Relaxed structures: P6/mmm YB2(11-20) on Fm-3m Cu(100)

3 cells of YB2(11-20) on 10 of Cu(100), with [1-100] along [01-3]; the film is strained by −1.1% and −2.5% in the plane and +0.7% along its normal. The learned potential PET-MAD placed the film on the substrate, for up to three pairs of terminations. DFT then relaxed up to 6 Å on each side of the interface, with the rest of the substrate held and the rest of the film rigid, and the same atoms of each slab alone.

The interface (42 B, 70 Cu and 21 Y atoms), relaxed in r2SCAN+rVV10:
133
Lattice="2.5239 5.0479 0 -10.0957 5.0479 0 0 0 35.84" pbc="T T F"
Cu -2.524 2.523 6.541
Cu 0 2.523 6.541
Cu -7.572 5.047 6.541
Cu -5.048 5.047 6.541
Cu -2.524 5.047 6.541
Cu 0 5.047 6.541
Cu 2.524 5.047 6.541
Cu -7.572 7.571 6.541
Cu -5.048 7.571 6.541
Cu -2.524 7.571 6.541
Cu -1.263 1.261 8.259
Cu -6.311 3.784 8.259
Cu -3.787 3.784 8.259
Cu -1.263 3.784 8.259
Cu 1.261 3.785 8.259
Cu -8.834 6.308 8.259
Cu -6.31 6.308 8.259
Cu -3.787 6.308 8.259
Cu -1.263 6.308 8.259
Cu -6.31 8.832 8.259
Cu 0.001 0.001 10.037
Cu -5.047 2.525 10.037
Cu -2.523 2.525 10.037
Cu 0.001 2.525 10.037
Cu -7.571 5.049 10.037
Cu -5.047 5.049 10.037
Cu -2.523 5.049 10.037
Cu 0.001 5.049 10.037
Cu -7.571 7.573 10.037
Cu -5.047 7.573 10.037
Cu -1.262 1.262 11.79
Cu -6.31 3.786 11.79
Cu -3.786 3.786 11.79
Cu -1.262 3.786 11.79
Cu 1.262 3.786 11.79
Cu -8.834 6.31 11.79
Cu -6.31 6.31 11.79
Cu -3.786 6.31 11.79
Cu -1.262 6.31 11.79
Cu -6.31 8.834 11.79
Cu -0.011 5.021 13.529
Cu -7.579 7.547 13.53
Cu -4.998 7.586 13.549
Cu -7.568 10.091 13.524
Cu -2.568 2.536 13.628
Cu -0.015 2.496 13.555
Cu -2.59 5.041 13.58
Cu -7.528 5.053 13.573
Cu -5.054 5.051 13.601
Cu -5.059 2.56 13.653
Cu -1.239 1.168 15.237
Cu -6.331 8.841 15.168
Cu 1.227 3.656 15.316
Cu -1.207 3.811 15.339
Cu -1.339 6.156 15.294
Cu -6.221 6.395 15.297
Cu -8.724 6.299 15.406
Cu -3.951 3.942 15.504
Cu -3.835 6.388 15.484
Cu -6.397 3.857 15.603
Cu -2.563 2.461 16.621
Cu -7.593 9.985 16.805
Cu -0.138 2.401 17.189
Cu -2.35 7.148 17.216
Cu -7.145 5.727 17.303
Cu -5.654 8.291 17.317
Cu 0.107 4.87 17.357
Cu -2.472 4.747 17.518
Cu -4.587 6.25 18.071
Cu -7.996 7.977 18.155
Y -5.867 3.828 19.012
Y -2.479 2.106 19.122
Y -9.211 5.475 19.165
B 0.158 2.971 19.323
B -2.612 6.289 19.275
B -6.671 6.386 19.303
B 0.888 4.517 19.357
B -3.379 4.753 19.391
B -5.901 7.941 19.368
B -0.392 2.1 20.828
B -3.779 3.79 20.811
Y -1.238 4.639 20.796
B 1.304 5.475 20.827
B -2.082 7.176 20.788
B -5.429 8.852 20.846
B -7.128 5.447 20.851
Y -4.626 6.328 20.91
Y -7.942 7.982 20.938
Y -2.504 2.109 22.458
B 0.012 2.963 22.516
Y -5.859 3.78 22.475
B -3.332 4.634 22.516
B 0.854 4.629 22.517
Y -9.229 5.475 22.492
B -6.703 6.3 22.537
B -2.498 6.3 22.51
B -5.857 8.001 22.542
B -0.398 2.101 24.159
B -3.764 3.783 24.159
Y -1.237 4.63 24.16
B -7.129 5.466 24.159
B 1.29 5.478 24.16
Y -4.602 6.313 24.16
B -2.076 7.16 24.16
Y -7.968 7.996 24.16
B -5.441 8.843 24.16
B 0.029 2.957 25.78
B -3.336 4.639 25.78
B 0.863 4.624 25.78
B -6.701 6.322 25.78
B -2.502 6.306 25.78
B -5.867 7.989 25.78
Y -2.497 2.107 25.858
Y -5.863 3.79 25.858
Y -9.228 5.473 25.858
Y -1.233 4.631 27.433
Y -4.599 6.313 27.433
Y -7.964 7.996 27.433
B -0.411 2.072 27.534
B -3.776 3.755 27.534
B -7.142 5.438 27.534
B 1.304 5.506 27.534
B -2.061 7.188 27.534
B -5.426 8.871 27.534
B 0.075 3.041 28.91
B 0.824 4.538 28.909
B -3.29 4.724 28.91
B -2.542 6.22 28.909
B -6.656 6.407 28.91
B -5.907 7.903 28.909
Y -2.494 2.108 29.364
Y -5.859 3.791 29.364
Y -9.225 5.473 29.364

The strained slab of P6/mmm YB2(11-20) alone (42 B and 21 Y atoms), relaxed in r2SCAN+rVV10:
63
Lattice="2.5239 5.0479 0 -10.0957 5.0479 0 0 0 24" pbc="T T F"
Y -2.531 2.09 6.819
Y -5.896 3.772 6.819
Y -9.26 5.455 6.819
B 0.047 3.038 7.263
B 0.78 4.506 7.262
B -3.319 4.721 7.263
B -2.585 6.188 7.262
B -6.684 6.404 7.263
B -5.95 7.871 7.262
B -0.445 2.055 8.626
B -3.81 3.738 8.627
B -7.176 5.42 8.627
B 1.272 5.489 8.626
B -2.093 7.171 8.626
B -5.458 8.854 8.627
Y -1.269 4.613 8.739
Y -4.634 6.296 8.739
Y -7.999 7.979 8.739
Y -2.531 2.089 10.305
Y -5.896 3.772 10.305
Y -9.262 5.455 10.305
B -0.005 2.935 10.378
B -3.37 4.618 10.378
B 0.831 4.608 10.379
B -6.736 6.301 10.378
B -2.534 6.291 10.378
B -5.899 7.974 10.378
B -0.431 2.083 11.999
B -3.796 3.766 11.999
Y -1.27 4.613 12
B -7.162 5.448 11.999
B 1.257 5.46 12
Y -4.635 6.295 12
B -2.108 7.143 12
Y -8 7.978 12
B -5.473 8.825 12
B -0.003 2.939 13.62
B -3.368 4.622 13.62
B 0.831 4.606 13.619
B -6.734 6.304 13.62
B -2.535 6.289 13.619
B -5.9 7.971 13.619
Y -2.53 2.09 13.698
Y -5.895 3.772 13.698
Y -9.261 5.455 13.698
Y -1.266 4.613 15.273
Y -4.631 6.296 15.273
Y -7.997 7.979 15.273
B -0.444 2.055 15.374
B -3.809 3.737 15.374
B -7.174 5.42 15.374
B 1.271 5.488 15.374
B -2.094 7.171 15.374
B -5.459 8.853 15.374
B 0.042 3.024 16.75
B 0.791 4.52 16.749
B -3.323 4.706 16.75
B -2.574 6.203 16.749
B -6.688 6.389 16.75
B -5.94 7.885 16.749
Y -2.527 2.09 17.203
Y -5.892 3.773 17.203
Y -9.257 5.456 17.203
